Relaxed structures from a DFT study of these cases:
- interstitial N in Rh (Fm-3m)
- a neutral Rh vacancy in Rh (Fm-3m)
- N trapped at a vacancy in Rh (Fm-3m)
- N migration by the interstitial mechanism in Rh (Fm-3m)

They can include metastable forms, forms that only their symmetry keeps from distorting, and reference structures, such as a clean host or a free molecule. Many lattices were held, and may come from another functional. Learned potentials proposed many of the starting structures, and made any amorphous part.

A supercell (1 N and 108 Rh atoms), relaxed in r2SCAN:
109
Lattice="0 -11.4166 0 -11.4166 0 0 0 0 -11.4166" pbc="T T T"
Rh -3.805 -3.806 -11.415
N -9.511 -9.515 -9.516
Rh -7.503 -9.513 -9.513
Rh -3.805 -9.515 -9.513
Rh -0.105 -9.514 -9.513
Rh -5.698 -7.599 -9.513
Rh -1.912 -7.601 -9.514
Rh -9.513 -7.505 -9.513
Rh -7.598 -5.699 -9.514
Rh -3.805 -5.71 -9.514
Rh -0.013 -5.699 -9.514
Rh -9.514 -3.806 -9.514
Rh -5.709 -3.806 -9.514
Rh -1.902 -3.806 -9.514
Rh -7.6 -1.913 -9.514
Rh -3.804 -1.903 -9.514
Rh -0.012 -1.913 -9.514
Rh -9.513 -0.106 -9.514
Rh -5.699 -0.014 -9.514
Rh -1.911 -0.013 -9.514
Rh -5.698 -9.514 -7.598
Rh -1.912 -9.514 -7.599
Rh -7.579 -7.579 -7.579
Rh -3.805 -7.607 -7.606
Rh -0.031 -7.579 -7.579
Rh -9.514 -5.699 -7.598
Rh -5.699 -5.701 -7.608
Rh -1.91 -5.701 -7.609
Rh -7.606 -3.806 -7.606
Rh -3.805 -3.806 -7.613
Rh -0.005 -3.806 -7.606
Rh -9.514 -1.913 -7.6
Rh -5.7 -1.911 -7.609
Rh -1.911 -1.912 -7.609
Rh -7.579 -0.032 -7.579
Rh -3.805 -0.006 -7.606
Rh -0.032 -0.033 -7.578
Rh -9.514 -9.514 -7.504
Rh -7.599 -9.514 -5.698
Rh -3.805 -9.515 -5.709
Rh -0.013 -9.515 -5.698
Rh -9.513 -7.599 -5.697
Rh -5.7 -7.609 -5.7
Rh -1.911 -7.609 -5.7
Rh -7.609 -5.701 -5.7
Rh -3.805 -5.705 -5.705
Rh -0.002 -5.701 -5.7
Rh -9.514 -3.806 -5.709
Rh -5.705 -3.806 -5.705
Rh -1.906 -3.807 -5.705
Rh -7.609 -1.911 -5.7
Rh -3.806 -1.906 -5.705
Rh -0.002 -1.912 -5.7
Rh -9.514 -0.013 -5.698
Rh -5.7 -0.003 -5.7
Rh -1.911 -0.003 -5.7
Rh -3.806 -11.415 -3.806
Rh -9.513 -9.515 -3.805
Rh -5.709 -9.514 -3.805
Rh -1.902 -9.514 -3.805
Rh -7.606 -7.606 -3.805
Rh -3.805 -7.614 -3.805
Rh -0.006 -7.606 -3.805
Rh -9.514 -5.709 -3.805
Rh -5.705 -5.705 -3.805
Rh -1.905 -5.706 -3.806
Rh -11.414 -3.806 -3.806
Rh -7.613 -3.805 -3.805
Rh -3.805 -3.807 -3.805
Rh -9.513 -1.903 -3.805
Rh -5.705 -1.906 -3.806
Rh -1.907 -1.908 -3.805
Rh -7.605 -0.006 -3.805
Rh -0.006 -0.007 -3.805
Rh -7.599 -9.515 -1.912
Rh -3.805 -9.514 -1.902
Rh -0.012 -9.515 -1.912
Rh -9.514 -7.601 -1.912
Rh -5.7 -7.609 -1.911
Rh -1.911 -7.61 -1.911
Rh -7.609 -5.7 -1.911
Rh -3.806 -5.706 -1.906
Rh -0.002 -5.701 -1.911
Rh -9.513 -3.806 -1.902
Rh -5.705 -3.807 -1.906
Rh -1.907 -3.806 -1.907
Rh -7.609 -1.912 -1.911
Rh -3.806 -1.908 -1.907
Rh -0.002 -1.912 -1.911
Rh -9.514 -0.013 -1.912
Rh -5.7 -0.003 -1.911
Rh -1.911 -0.003 -1.911
Rh -9.513 -9.514 -0.106
Rh -5.699 -9.515 -0.013
Rh -1.912 -9.515 -0.012
Rh -7.579 -7.579 -0.033
Rh -3.805 -7.607 -0.005
Rh -0.031 -7.58 -0.032
Rh -9.514 -5.699 -0.013
Rh -5.7 -5.701 -0.002
Rh -1.911 -5.701 -0.002
Rh -7.606 -3.806 -0.005
Rh -0.006 -3.806 -0.006
Rh -9.514 -1.913 -0.012
Rh -5.7 -1.912 -0.002
Rh -1.911 -1.911 -0.003
Rh -7.578 -0.033 -0.032
Rh -3.805 -0.007 -0.006
Rh -0.032 -0.032 -0.032

A supercell (1 N and 107 Rh atoms), relaxed in r2SCAN:
108
Lattice="0 -11.4166 0 -11.4166 0 0 0 0 -11.4166" pbc="T T T"
Rh -1.979 -9.557 -11.415
Rh -7.612 -9.515 -9.511
Rh -3.805 -9.515 -9.511
Rh -9.484 -7.585 -9.485
Rh -5.709 -7.61 -9.512
Rh -1.933 -7.585 -9.483
Rh -7.604 -5.703 -9.512
Rh -3.813 -5.703 -9.512
Rh 0 -5.702 -9.506
Rh -9.512 -3.798 -9.512
Rh -5.709 -3.807 -9.512
Rh -1.905 -3.798 -9.512
Rh -7.609 -1.908 -9.513
Rh -3.808 -1.908 -9.513
Rh 0 -1.875 -9.547
Rh -9.507 -0.04 -9.507
Rh -5.709 -0.006 -9.511
Rh -1.91 -0.04 -9.507
Rh 0 -9.557 -9.438
Rh -9.511 -9.515 -7.612
Rh -5.709 -9.515 -7.615
Rh -1.906 -9.515 -7.612
Rh -7.605 -7.614 -7.605
Rh -3.812 -7.614 -7.605
Rh 0 -7.597 -7.604
Rh -9.512 -5.703 -7.604
Rh -5.708 -5.707 -7.608
Rh -1.905 -5.703 -7.604
Rh -7.612 -3.804 -7.612
Rh -3.805 -3.804 -7.612
Rh 0 -3.801 -7.617
Rh -9.514 -1.908 -7.61
Rh -5.709 -1.908 -7.606
Rh -1.903 -1.908 -7.61
Rh -7.606 -0.002 -7.605
Rh -3.812 -0.002 -7.606
Rh 0 -0.025 -7.616
Rh -5.709 -11.413 -5.708
Rh -7.615 -9.515 -5.708
Rh -3.802 -9.515 -5.708
Rh 0 -9.517 -5.708
Rh -9.512 -7.609 -5.708
Rh -5.709 -7.613 -5.709
Rh -1.905 -7.609 -5.709
Rh -7.609 -5.707 -5.709
Rh -3.808 -5.707 -5.708
Rh 0 -5.696 -5.708
Rh -9.512 -3.807 -5.708
Rh -5.709 -3.808 -5.708
Rh -1.905 -3.807 -5.708
Rh -7.607 -1.908 -5.709
Rh -3.811 -1.908 -5.708
Rh 0 -1.907 -5.708
Rh -9.511 -0.006 -5.708
Rh -1.906 -0.007 -5.709
Rh -9.512 -9.515 -3.805
Rh -5.709 -9.514 -3.802
Rh -1.906 -9.515 -3.805
Rh -7.605 -7.614 -3.811
Rh -3.812 -7.614 -3.812
Rh 0 -7.597 -3.813
Rh -9.511 -5.703 -3.812
Rh -5.709 -5.707 -3.809
Rh -1.905 -5.703 -3.812
Rh -7.612 -3.804 -3.805
Rh -3.805 -3.804 -3.804
Rh 0 -3.801 -3.8
Rh -9.514 -1.908 -3.807
Rh -5.709 -1.908 -3.81
Rh -1.903 -1.908 -3.807
Rh -7.606 -0.002 -3.811
Rh -3.812 -0.002 -3.811
Rh -0.001 -0.024 -3.801
Rh -0.001 -9.558 -1.979
Rh -7.612 -9.515 -1.905
Rh -3.805 -9.515 -1.906
Rh -9.485 -7.586 -1.932
Rh -5.709 -7.609 -1.905
Rh -1.933 -7.585 -1.932
Rh -7.605 -5.703 -1.905
Rh -3.813 -5.703 -1.905
Rh 0 -5.703 -1.911
Rh -9.512 -3.798 -1.905
Rh -5.709 -3.807 -1.905
Rh -1.905 -3.798 -1.905
Rh -7.609 -1.908 -1.904
Rh -3.808 -1.908 -1.904
Rh 0 -1.874 -1.869
Rh -9.508 -0.04 -1.911
Rh -5.709 -0.006 -1.906
Rh -1.91 -0.04 -1.909
Rh -9.439 -9.56 0
Rh -5.708 -9.518 0
N -0.003 -9.521 -0.001
Rh -7.604 -7.597 0
Rh -3.813 -7.597 0
Rh 0 -7.546 0
Rh -9.506 -5.702 0
Rh -5.709 -5.696 0
Rh -1.911 -5.703 0
Rh -7.617 -3.801 0
Rh -3.8 -3.801 0
Rh 0 -3.786 0
Rh -9.547 -1.875 0
Rh -5.709 -1.907 0
Rh -1.871 -1.875 0
Rh -7.617 -0.025 0
Rh -3.8 -0.025 0
